Relaxed structures from a DFT study of the reaction N-H* + GaMe3 → N-GaMe2* + CH4 (first ligand exchange) on β-Si3N4(0001) with 6.0 NH2 and 6.0 NH per nm²

They can include metastable forms and reference structures, such as a clean host or a free molecule. Learned potentials proposed many of the starting structures, and made any amorphous part.

A slab (C3GaH54N69Si45), relaxed in r2SCAN+rVV10 with the first 60 atoms held:
172
Lattice="13.1581 0 0 -6.5791 11.3953 0 0 0 25" pbc="T T F"
H 10.907 0.976 6
H 6.859 1.361 6
H 1.971 1.461 6
H 4.328 4.775 6
H 0.28 5.159 6
H 8.55 5.26 6
H -2.251 8.573 6
H 6.859 8.958 6
H 1.971 9.058 6
H 4.546 1.866 6.36
H -0.657 2.727 6.36
H 9.269 3.005 6.359
H -2.033 5.664 6.36
H 5.922 6.525 6.36
H 2.689 6.803 6.359
H 4.546 9.463 6.36
H -0.657 10.323 6.36
H -3.89 10.602 6.359
N 8.772 0 7.197
Si 10.487 0.212 7.197
Si 7.731 1.379 7.197
Si 1.52 2.207 7.197
N -0.203 2.392 7.197
N 4.609 2.426 7.197
N 8.752 2.779 7.197
N 2.193 3.798 7.197
Si 3.908 4.011 7.197
Si 1.152 5.177 7.197
Si 8.099 6.006 7.197
N -1.97 6.225 7.197
N 6.376 6.191 7.197
N 2.173 6.577 7.197
N -4.386 7.597 7.197
Si -2.672 7.809 7.197
Si 7.731 8.975 7.197
Si 1.52 9.804 7.197
N -0.203 9.989 7.197
N 4.609 10.023 7.197
N -4.406 10.375 7.197
N 4.386 0 8.649
N 10.985 1.02 8.649
N 1.97 1.372 8.649
N 6.783 1.406 8.649
Si 5.059 1.591 8.649
Si -1.152 2.42 8.649
Si 9.251 3.586 8.649
N -2.193 3.799 8.649
N 4.406 4.818 8.649
N 0.203 5.205 8.649
N 8.549 5.171 8.649
Si -1.52 5.389 8.649
Si 5.427 6.218 8.649
Si 2.672 7.384 8.649
N 4.386 7.597 8.649
N -2.173 8.617 8.649
N 1.97 8.969 8.649
N 6.782 9.003 8.649
Si 5.059 9.188 8.649
Si -1.152 10.017 8.649
Si -3.908 11.183 8.649
N 8.77 0 10.126
Si 10.49 0.205 10.101
Si 7.738 1.392 10.103
Si 1.506 2.208 10.102
N -0.219 2.391 10.093
N 4.619 2.411 10.097
N 8.759 2.794 10.095
N 2.193 3.798 10.129
Si 3.914 3.996 10.101
Si 1.159 5.188 10.101
Si 8.087 6.006 10.102
N -1.961 6.212 10.094
N 6.362 6.19 10.094
N 2.18 6.591 10.093
N -4.384 7.596 10.128
Si -2.664 7.797 10.102
Si 7.74 8.985 10.102
Si 1.506 9.806 10.097
N -0.219 9.986 10.098
N 4.612 10.01 10.099
N -4.399 10.389 10.096
N 10.976 1.014 11.55
N 1.957 1.378 11.555
N 6.8 1.417 11.559
Si 5.081 1.587 11.561
Si -1.164 2.41 11.554
Si 9.247 3.602 11.557
N -2.192 3.801 11.648
N 4.409 4.799 11.554
N 0.216 5.221 11.554
N 8.53 5.175 11.556
Si -1.504 5.388 11.556
Si 5.417 6.201 11.552
Si 2.671 7.398 11.551
N 4.389 7.592 11.647
N -2.172 8.599 11.557
N 1.96 8.977 11.553
N 6.797 9.003 11.558
Si 5.078 9.18 11.552
Si -1.164 10.001 11.562
Si -3.909 11.201 11.555
N -2.189 11.394 11.655
N -0.152 2.422 12.931
N 4.577 2.457 12.943
N 8.751 2.733 12.941
N 6.421 6.209 12.936
N -2.015 6.254 12.937
N 2.184 6.517 12.936
N -0.155 10.002 12.949
N 4.58 10.064 12.927
N -4.411 10.33 12.938
Si 10.49 0.239 13.026
Si 7.726 1.37 13.028
Si 1.542 2.209 13.02
Si 3.902 4.022 13.02
Si 1.142 5.155 13.018
Si 8.116 6.001 13.023
Si -2.685 7.823 13.023
Si 7.732 8.961 13.016
Si 1.537 9.835 12.998
N 8.784 0.006 13.17
N 2.197 3.799 13.175
N 8.765 7.592 13.177
H 4.177 1.826 13.635
H 9.5 2.699 13.632
H -0.493 3.094 13.619
H -2.413 5.62 13.628
H 2.959 6.423 13.595
H -3.652 10.279 13.619
H -0.5 10.673 13.636
H 6.032 6.817 13.651
H 4.812 9.573 13.78
H 1.629 7.954 14.294
N 10.943 1.119 14.427
N 6.744 1.276 14.436
N 2.11 1.389 14.427
N 4.328 4.935 14.427
N 0.146 5.09 14.424
N 8.673 5.181 14.433
N -2.273 8.732 14.422
H 11.914 1.367 14.545
H 2.955 8.827 14.521
N 1.942 8.915 14.458
N 6.752 8.96 14.461
H 1.828 0.433 14.581
H 6.084 2.011 14.634
H 8.369 4.234 14.6
H 5.309 5.076 14.618
H -0.513 5.842 14.567
H -1.31 8.951 14.622
H 6.464 9.87 14.799
H 7.185 8.46 15.226
H 10.52 0.816 15.293
H 7.198 0.934 15.271
H 2.084 1.928 15.281
H 3.828 4.674 15.266
H 0.651 4.89 15.278
H 8.7 5.726 15.282
H -2.77 8.495 15.268
H -0.696 10.567 16.052
Ga 1.556 9.263 16.536
H 3.924 10.373 16.471
H 9.258 0.216 16.749
H 2.854 7.009 16.654
H 1.113 6.723 16.793
C -0.298 9.912 16.83
H -1 9.087 16.971
C 2.978 10.584 16.98
C 1.926 7.389 17.095
H -0.296 10.491 17.759
H 3.184 10.552 18.054
H 2.026 7.309 18.181

A slab (C3GaH54N69Si45), relaxed in r2SCAN+rVV10 with the first 60 atoms held:
172
Lattice="13.1581 0 0 -6.5791 11.3953 0 0 0 25" pbc="T T F"
H 10.907 0.976 6
H 6.859 1.361 6
H 1.971 1.461 6
H 4.328 4.775 6
H 0.28 5.159 6
H 8.55 5.26 6
H -2.251 8.573 6
H 6.859 8.958 6
H 1.971 9.058 6
H 4.546 1.866 6.36
H -0.657 2.727 6.36
H 9.269 3.005 6.359
H -2.033 5.664 6.36
H 5.922 6.525 6.36
H 2.689 6.803 6.359
H 4.546 9.463 6.36
H -0.657 10.323 6.36
H -3.89 10.602 6.359
N 8.772 0 7.197
Si 10.487 0.212 7.197
Si 7.731 1.379 7.197
Si 1.52 2.207 7.197
N -0.203 2.392 7.197
N 4.609 2.426 7.197
N 8.752 2.779 7.197
N 2.193 3.798 7.197
Si 3.908 4.011 7.197
Si 1.152 5.177 7.197
Si 8.099 6.006 7.197
N -1.97 6.225 7.197
N 6.376 6.191 7.197
N 2.173 6.577 7.197
N -4.386 7.597 7.197
Si -2.672 7.809 7.197
Si 7.731 8.975 7.197
Si 1.52 9.804 7.197
N -0.203 9.989 7.197
N 4.609 10.023 7.197
N -4.406 10.375 7.197
N 4.386 0 8.649
N 10.985 1.02 8.649
N 1.97 1.372 8.649
N 6.783 1.406 8.649
Si 5.059 1.591 8.649
Si -1.152 2.42 8.649
Si 9.251 3.586 8.649
N -2.193 3.799 8.649
N 4.406 4.818 8.649
N 0.203 5.205 8.649
N 8.549 5.171 8.649
Si -1.52 5.389 8.649
Si 5.427 6.218 8.649
Si 2.672 7.384 8.649
N 4.386 7.597 8.649
N -2.173 8.617 8.649
N 1.97 8.969 8.649
N 6.782 9.003 8.649
Si 5.059 9.188 8.649
Si -1.152 10.017 8.649
Si -3.908 11.183 8.649
Si 10.492 0.2 10.096
Si 7.736 1.385 10.101
Si 1.508 2.208 10.1
N -0.218 2.391 10.092
N 4.619 2.413 10.095
N 8.761 2.789 10.101
N 2.194 3.799 10.128
Si 3.915 3.999 10.103
Si 1.161 5.189 10.101
Si 8.086 6.009 10.103
N -1.963 6.212 10.094
N 6.36 6.192 10.096
N 2.182 6.592 10.095
N -4.387 7.599 10.13
Si -2.667 7.799 10.101
Si 7.737 8.988 10.104
Si 1.505 9.804 10.101
N -0.219 9.987 10.093
N 4.621 10.012 10.099
N -4.399 10.388 10.094
N 2.195 11.394 10.125
Si -1.161 2.413 11.549
N 10.984 1.008 11.55
N 1.955 1.374 11.551
N 6.794 1.397 11.551
Si 5.076 1.585 11.556
Si 9.244 3.608 11.557
N 4.41 4.805 11.555
N 0.217 5.216 11.553
N 8.539 5.186 11.561
Si -1.501 5.388 11.553
Si 5.413 6.21 11.556
Si 2.665 7.405 11.558
N -2.168 8.598 11.555
N 1.953 8.977 11.553
N 6.796 9.018 11.562
Si 5.078 9.189 11.565
Si -1.163 10.004 11.555
Si -3.91 11.196 11.554
N -2.193 11.394 11.648
N -2.193 3.802 11.653
N 4.386 7.604 11.655
N -0.145 2.437 12.927
N 4.57 2.457 12.936
N 8.719 2.734 12.932
N 6.418 6.213 12.939
N -2.011 6.255 12.936
N 2.168 6.526 12.935
N -0.161 10.006 12.937
N -4.403 10.319 12.936
Si 10.451 0.217 12.997
Si 7.706 1.36 13.027
Si 1.553 2.209 13.015
Si 3.903 4.029 13.022
Si 1.148 5.161 13.016
Si 8.11 6.017 13.021
Si -2.677 7.828 13.022
Si 7.724 8.96 13.028
Si 1.531 9.798 13.023
N 4.574 10.062 12.958
N 8.762 0.002 13.17
N 2.198 3.801 13.174
N -4.38 7.597 13.18
H 4.157 1.828 13.626
H -0.451 3.152 13.59
H -2.36 5.615 13.644
H 2.916 6.494 13.627
H 6.076 6.885 13.627
H 4.142 9.425 13.629
H -3.649 10.285 13.621
H -0.508 10.667 13.63
H 9.047 3.156 13.79
H 12.047 1.212 14.283
N 11.042 1.082 14.426
N 6.727 1.286 14.437
N 2.11 1.372 14.415
H 10.68 2.033 14.374
N 4.327 4.931 14.43
N 0.144 5.077 14.423
N -2.242 8.721 14.431
N 6.731 8.88 14.435
N 2.105 8.976 14.412
H 1.8 0.417 14.524
N 8.618 5.181 14.46
H 6.043 2.007 14.609
H 5.299 5.152 14.586
H -0.48 5.851 14.598
H 1.805 8.031 14.594
H -1.266 8.921 14.595
H 6.062 9.617 14.602
H 8.026 4.441 14.813
H 8.842 5.802 15.227
H 7.193 0.987 15.281
H 1.979 1.879 15.28
H 3.875 4.628 15.282
H 0.631 4.807 15.267
H -2.718 8.46 15.282
H 7.209 8.622 15.287
H 2.223 9.514 15.258
H 8.633 2.257 16.316
H 4.11 9.675 16.384
H -0.115 2.271 16.535
H 10.023 3.335 16.467
Ga 10.857 0.885 16.552
H 0.284 0.549 16.659
C 9.589 2.396 16.829
C -0.412 1.323 16.997
C 3.693 10.449 17.034
H 2.605 10.338 17.054
H 9.366 2.535 17.89
H 4.045 10.235 18.047
H -0.279 1.431 18.077

A slab (C3GaH54N69Si45), relaxed in r2SCAN+rVV10 with the first 60 atoms held:
172
Lattice="13.1581 0 0 -6.5791 11.3953 0 0 0 25" pbc="T T F"
H 10.907 0.976 6
H 6.859 1.361 6
H 1.971 1.461 6
H 4.328 4.775 6
H 0.28 5.159 6
H 8.55 5.26 6
H -2.251 8.573 6
H 6.859 8.958 6
H 1.971 9.058 6
H 4.546 1.866 6.36
H -0.657 2.727 6.36
H 9.268 3.005 6.359
H -2.033 5.664 6.36
H 5.922 6.525 6.36
H 2.69 6.803 6.359
H 4.546 9.463 6.36
H -0.657 10.323 6.36
H -3.89 10.602 6.359
N 8.772 0 7.197
Si 10.487 0.212 7.197
Si 7.731 1.378 7.197
Si 1.52 2.207 7.197
N -0.203 2.392 7.197
N 4.609 2.426 7.197
N 8.752 2.779 7.197
N 2.193 3.798 7.197
Si 3.908 4.011 7.197
Si 1.152 5.177 7.197
Si 8.099 6.006 7.197
N -1.97 6.225 7.197
N 6.376 6.19 7.197
N 2.173 6.577 7.197
N -4.386 7.597 7.197
Si -2.672 7.809 7.197
Si 7.731 8.975 7.197
Si 1.52 9.804 7.197
N -0.203 9.989 7.197
N 4.609 10.023 7.197
N -4.406 10.375 7.197
N 4.386 0 8.649
N 10.985 1.02 8.649
N 1.97 1.372 8.649
N 6.782 1.406 8.649
Si 5.059 1.591 8.649
Si -1.152 2.42 8.649
Si 9.251 3.586 8.649
N -2.193 3.798 8.649
N 4.406 4.818 8.649
N 0.203 5.205 8.649
N 8.549 5.171 8.649
Si -1.52 5.39 8.649
Si 5.427 6.218 8.649
Si 2.672 7.384 8.649
N 4.386 7.597 8.649
N -2.173 8.617 8.649
N 1.97 8.969 8.649
N 6.782 9.003 8.649
Si 5.059 9.188 8.649
Si -1.152 10.017 8.649
Si -3.908 11.183 8.649
N 8.77 0 10.125
Si 10.49 0.206 10.102
Si 7.738 1.392 10.103
Si 1.506 2.208 10.102
N -0.219 2.392 10.094
N 4.619 2.411 10.098
N 8.759 2.794 10.095
N 2.193 3.799 10.129
Si 3.914 3.996 10.102
Si 1.158 5.188 10.101
Si 8.087 6.006 10.102
N -1.962 6.212 10.094
N 6.361 6.189 10.094
N 2.18 6.591 10.093
N -4.385 7.596 10.128
Si -2.664 7.798 10.102
Si 7.74 8.985 10.102
Si 1.506 9.807 10.097
N -0.219 9.985 10.099
N 4.612 10.01 10.1
N -4.399 10.389 10.096
N 10.976 1.015 11.55
N 1.958 1.378 11.554
N 6.8 1.417 11.559
Si 5.081 1.587 11.562
Si -1.164 2.411 11.554
Si 9.246 3.602 11.558
N -2.193 3.802 11.649
N 4.409 4.799 11.555
N 0.215 5.222 11.555
N 8.529 5.175 11.556
Si -1.505 5.388 11.557
Si 5.416 6.2 11.552
Si 2.671 7.398 11.551
N 4.389 7.592 11.647
N -2.171 8.599 11.557
N 1.961 8.977 11.553
N 6.797 9.003 11.558
Si 5.077 9.18 11.553
Si -1.162 10 11.563
Si -3.908 11.201 11.556
N -2.188 11.393 11.656
N -0.151 2.424 12.93
N 4.578 2.457 12.943
N 8.748 2.734 12.942
N 6.421 6.208 12.936
N -2.015 6.255 12.937
N 2.183 6.517 12.937
N 4.579 10.064 12.927
N -4.412 10.33 12.938
Si 10.491 0.24 13.026
Si 7.725 1.369 13.029
Si 1.543 2.21 13.02
Si 3.902 4.023 13.022
Si 1.142 5.156 13.018
Si 8.116 6.001 13.023
Si -2.687 7.824 13.022
Si 7.732 8.961 13.015
Si 1.54 9.836 12.999
N -0.153 10 12.951
N 8.785 0.007 13.168
N 2.197 3.8 13.176
N 8.764 7.592 13.176
H 4.177 1.827 13.636
H 9.497 2.701 13.634
H -0.491 3.098 13.616
H -2.414 5.621 13.628
H 2.958 6.423 13.595
H -3.652 10.277 13.618
H -0.497 10.671 13.639
H 6.029 6.811 13.653
H 4.829 9.581 13.78
H 1.64 7.957 14.299
N 10.948 1.121 14.424
N 6.742 1.268 14.436
N 2.11 1.389 14.427
N 4.327 4.937 14.427
N 0.145 5.089 14.424
N 8.673 5.183 14.434
N -2.277 8.737 14.418
H 11.918 1.374 14.534
H 2.974 8.823 14.496
N 1.96 8.918 14.456
N 6.752 8.962 14.461
H 1.831 0.432 14.577
H 6.081 2.003 14.636
H 8.366 4.238 14.607
H 5.308 5.075 14.623
H -0.515 5.84 14.57
H -1.313 8.954 14.618
H 6.478 9.875 14.805
H 7.181 8.453 15.223
H 10.528 0.824 15.294
H 7.199 0.927 15.271
H 2.083 1.926 15.282
H 3.819 4.693 15.265
H 0.642 4.876 15.278
H 8.703 5.73 15.282
H -2.772 8.5 15.266
H -0.695 10.478 16.147
Ga 1.61 9.253 16.541
H 9.171 0.275 16.647
H 3.916 10.485 16.555
H 1.425 6.674 16.717
H 3.129 7.147 16.686
H -0.943 8.893 16.896
C -0.281 9.761 16.86
C 2.925 10.68 16.977
C 2.144 7.414 17.083
H -0.325 10.235 17.846
H 3.048 10.737 18.062
H 2.192 7.31 18.17

A slab (C2GaH50N69Si45), relaxed in r2SCAN+rVV10 with the first 60 atoms held:
167
Lattice="13.1581 0 0 -6.5791 11.3953 0 0 0 25" pbc="T T F"
H 10.907 0.976 6
H 6.859 1.361 6
H 1.971 1.461 6
H 4.328 4.775 6
H 0.28 5.159 6
H 8.55 5.26 6
H -2.251 8.573 6
H 6.859 8.958 6
H 1.971 9.058 6
H 4.546 1.866 6.36
H -0.657 2.727 6.36
H 9.269 3.005 6.359
H -2.033 5.664 6.36
H 5.922 6.525 6.36
H 2.689 6.803 6.359
H 4.546 9.463 6.36
H -0.657 10.323 6.36
H -3.89 10.602 6.359
N 8.772 0 7.197
Si 10.487 0.212 7.197
Si 7.731 1.379 7.197
Si 1.52 2.207 7.197
N -0.203 2.392 7.197
N 4.609 2.426 7.197
N 8.752 2.779 7.197
N 2.193 3.798 7.197
Si 3.908 4.011 7.197
Si 1.152 5.177 7.197
Si 8.099 6.006 7.197
N -1.97 6.225 7.197
N 6.376 6.191 7.197
N 2.173 6.577 7.197
N -4.386 7.597 7.197
Si -2.672 7.809 7.197
Si 7.731 8.975 7.197
Si 1.52 9.804 7.197
N -0.203 9.989 7.197
N 4.609 10.023 7.197
N -4.406 10.375 7.197
N 4.386 0 8.649
N 10.985 1.02 8.649
N 1.97 1.372 8.649
N 6.783 1.406 8.649
Si 5.059 1.591 8.649
Si -1.152 2.42 8.649
Si 9.251 3.586 8.649
N -2.193 3.799 8.649
N 4.406 4.818 8.649
N 0.203 5.205 8.649
N 8.549 5.171 8.649
Si -1.52 5.389 8.649
Si 5.427 6.218 8.649
Si 2.672 7.384 8.649
N 4.386 7.597 8.649
N -2.173 8.617 8.649
N 1.97 8.969 8.649
N 6.782 9.003 8.649
Si 5.059 9.188 8.649
Si -1.152 10.017 8.649
Si -3.908 11.183 8.649
Si 10.506 0.188 10.104
Si 7.747 1.392 10.097
Si 1.506 2.213 10.096
N -0.217 2.397 10.089
N 4.62 2.416 10.088
N 8.762 2.795 10.094
N 2.194 3.803 10.127
Si 3.915 3.999 10.098
Si 1.159 5.19 10.1
Si 8.087 6.012 10.1
N -1.965 6.213 10.094
N 6.361 6.193 10.093
N 2.186 6.589 10.094
N 8.764 7.605 10.135
Si -2.671 7.799 10.102
Si 7.719 8.994 10.124
Si 1.51 9.808 10.088
N -0.213 9.985 10.09
N 4.62 9.994 10.13
N -4.405 10.39 10.089
N 2.199 11.394 10.129
N 1.964 1.385 11.543
N 6.804 1.423 11.55
Si 5.087 1.579 11.536
Si -1.164 2.409 11.549
Si 2.683 7.395 11.548
N 1.953 8.967 11.544
Si -1.165 10 11.544
Si -3.896 11.212 11.53
N 4.4 -0.001 11.613
N 11.001 0.995 11.55
Si 9.247 3.609 11.556
N -2.191 3.802 11.645
N 4.417 4.796 11.553
N 0.221 5.234 11.558
N 8.533 5.181 11.553
Si -1.503 5.39 11.556
Si 5.418 6.207 11.55
N -2.158 8.593 11.554
N 6.795 9.039 11.606
N 4.392 7.595 11.665
Si 5.063 9.206 11.656
N 4.564 2.422 12.918
N -0.136 2.45 12.912
N 8.751 2.747 12.943
N 6.43 6.218 12.929
N -2.009 6.255 12.941
N 2.204 6.516 12.947
N -0.16 10.034 12.932
N -4.359 10.352 12.911
Si 10.503 0.222 13.027
Si 7.727 1.387 13.015
Si 1.549 2.207 13.009
Si 3.91 3.991 13.003
Si 1.154 5.154 13.015
Si 8.128 6.019 13.017
Si -2.676 7.829 13.025
Si 1.53 9.856 12.952
Si 7.778 9.004 13.053
N 4.517 10.013 13.075
N 8.778 0.02 13.172
N 2.206 3.798 13.174
N -4.38 7.603 13.166
H 4.152 1.791 13.604
H 9.534 2.655 13.595
H -0.467 3.141 13.585
H -2.432 5.624 13.622
H 3.004 6.393 13.571
H 6.016 6.801 13.646
H -3.625 10.346 13.615
H -0.49 10.738 13.594
H 1.773 7.919 14.207
N 10.927 1.266 14.335
N 6.727 1.291 14.424
N 2.099 1.379 14.422
H 11.906 1.508 14.393
N 4.383 4.834 14.42
N 0.157 5.096 14.421
N 8.681 5.199 14.428
N -2.253 8.732 14.426
N 1.989 8.907 14.383
H -0.534 5.822 14.546
H 1.798 0.427 14.57
H 6.05 2.028 14.561
H 8.408 4.238 14.572
H 5.372 4.958 14.58
H -1.293 8.962 14.617
N 7.068 9.193 14.601
H 6.451 9.983 14.729
Ga 3.985 9.238 14.803
H 10.578 0.983 15.236
H 6.762 8.411 15.154
H 1.485 9.228 15.204
H 7.241 1.106 15.276
H 2.038 1.92 15.274
H 3.904 4.573 15.269
H 0.635 4.876 15.283
H 8.669 5.737 15.282
H 5.264 6.893 15.305
H -2.797 8.561 15.258
C 4.628 7.633 15.774
H 3.75 7.093 16.143
H 2.854 11.204 16.188
C 3.65 10.471 16.349
H 5.147 8.032 16.651
H 4.536 10.995 16.717
H 3.319 9.813 17.16

A slab (C2GaH50N69Si45), relaxed in r2SCAN+rVV10 with the first 60 atoms held:
167
Lattice="13.1581 0 0 -6.5791 11.3953 0 0 0 25" pbc="T T F"
H 10.907 0.976 6
H 6.859 1.361 6
H 1.971 1.461 6
H 4.328 4.775 6
H 0.28 5.159 6
H 8.55 5.26 6
H -2.251 8.573 6
H 6.859 8.958 6
H 1.971 9.058 6
H 4.546 1.866 6.36
H -0.657 2.727 6.36
H 9.269 3.005 6.359
H -2.033 5.664 6.36
H 5.922 6.525 6.36
H 2.689 6.803 6.359
H 4.546 9.463 6.36
H -0.657 10.323 6.36
H -3.89 10.602 6.359
N 8.772 0 7.197
Si 10.487 0.212 7.197
Si 7.731 1.379 7.197
Si 1.52 2.207 7.197
N -0.203 2.392 7.197
N 4.609 2.426 7.197
N 8.752 2.779 7.197
N 2.193 3.798 7.197
Si 3.908 4.011 7.197
Si 1.152 5.177 7.197
Si 8.099 6.006 7.197
N -1.97 6.225 7.197
N 6.376 6.191 7.197
N 2.173 6.577 7.197
N -4.386 7.597 7.197
Si -2.672 7.809 7.197
Si 7.731 8.975 7.197
Si 1.52 9.804 7.197
N -0.203 9.989 7.197
N 4.609 10.023 7.197
N -4.406 10.375 7.197
N 4.386 0 8.649
N 10.985 1.02 8.649
N 1.97 1.372 8.649
N 6.783 1.406 8.649
Si 5.059 1.591 8.649
Si -1.152 2.42 8.649
Si 9.251 3.586 8.649
N -2.193 3.799 8.649
N 4.406 4.818 8.649
N 0.203 5.205 8.649
N 8.549 5.171 8.649
Si -1.52 5.389 8.649
Si 5.427 6.218 8.649
Si 2.672 7.384 8.649
N 4.386 7.597 8.649
N -2.173 8.617 8.649
N 1.97 8.969 8.649
N 6.782 9.003 8.649
Si 5.059 9.188 8.649
Si -1.152 10.017 8.649
Si -3.908 11.183 8.649
N 8.772 0 10.132
Si 10.493 0.2 10.101
Si 7.737 1.39 10.102
Si 1.506 2.208 10.102
N -0.219 2.392 10.094
N 4.616 2.413 10.095
N 8.76 2.791 10.094
N 2.192 3.799 10.134
Si 3.913 3.999 10.103
Si 1.157 5.191 10.107
Si 8.084 6.006 10.101
N -1.961 6.211 10.093
N 6.36 6.191 10.094
N 2.181 6.591 10.094
N -4.386 7.597 10.132
Si -2.664 7.797 10.102
Si 7.738 8.988 10.102
Si 1.506 9.804 10.102
N -0.219 9.989 10.095
N 4.617 10.011 10.094
N -4.398 10.389 10.094
N 4.386 0.001 11.648
N 10.991 1.002 11.556
N 1.949 1.376 11.558
N 6.795 1.42 11.557
Si 5.075 1.588 11.557
Si -1.164 2.409 11.553
Si 9.244 3.601 11.555
N 10.964 3.798 11.647
N 4.413 4.799 11.556
N 0.219 5.226 11.567
N 8.527 5.173 11.556
Si -1.502 5.384 11.553
Si 5.414 6.206 11.554
Si 2.67 7.399 11.555
N 4.388 7.598 11.643
N -2.166 8.598 11.557
N 1.952 8.973 11.557
N 6.794 9.02 11.556
Si 5.075 9.185 11.555
Si -1.163 10.006 11.556
Si -3.912 11.199 11.555
N -0.156 2.43 12.933
N 4.561 2.452 12.939
N 8.755 2.723 12.937
N -2.053 6.239 12.93
N 6.419 6.222 12.936
N 2.193 6.519 12.934
N -0.157 10.019 12.937
N 4.56 10.048 12.937
N -4.399 10.315 12.934
Si 10.475 0.226 13.018
Si 7.722 1.362 13.021
Si 1.54 2.211 13.022
Si 3.9 4.028 13.024
Si 1.153 5.166 13.043
Si 8.11 6.009 13.016
Si -2.69 7.826 13.016
Si 7.72 8.961 13.019
Si 1.537 9.804 13.02
N 8.772 0 13.187
N 2.196 3.798 13.196
N 8.766 7.597 13.185
H 4.148 1.819 13.623
H 9.51 2.682 13.621
H -0.511 3.094 13.616
H -2.528 5.609 13.579
H 2.949 6.484 13.617
H 6.077 6.898 13.618
H 4.141 9.415 13.618
H -3.643 10.272 13.617
H -0.499 10.692 13.622
H -0.654 5.823 14.246
N 10.93 1.128 14.427
N 6.722 1.295 14.428
N 2.081 1.353 14.418
N 4.353 4.935 14.421
N 0.148 5.221 14.433
N 8.676 5.174 14.423
N -2.237 8.717 14.426
N 6.72 8.895 14.427
N 2.092 8.966 14.426
H 1.783 0.392 14.512
H 11.92 1.293 14.547
H 1.778 8.013 14.544
H 6.054 2.04 14.564
H 8.355 4.226 14.558
H 5.333 5.138 14.553
H -1.254 8.91 14.555
H 6.049 9.638 14.559
H 10.511 0.784 15.281
H 7.214 1.077 15.284
H 2.01 1.853 15.291
H 3.906 4.662 15.283
H 8.618 5.711 15.278
H -2.661 8.381 15.28
H 7.214 8.683 15.283
H 2.011 9.492 15.285
Ga 0.241 4.792 16.202
H 2.5 3.547 16.251
H -2.218 4.882 16.786
C 1.757 3.841 16.99
H -1.486 6.463 17.038
C -1.339 5.39 17.192
H 1.423 2.95 17.528
H 2.242 4.489 17.725
H -1.286 5.197 18.263
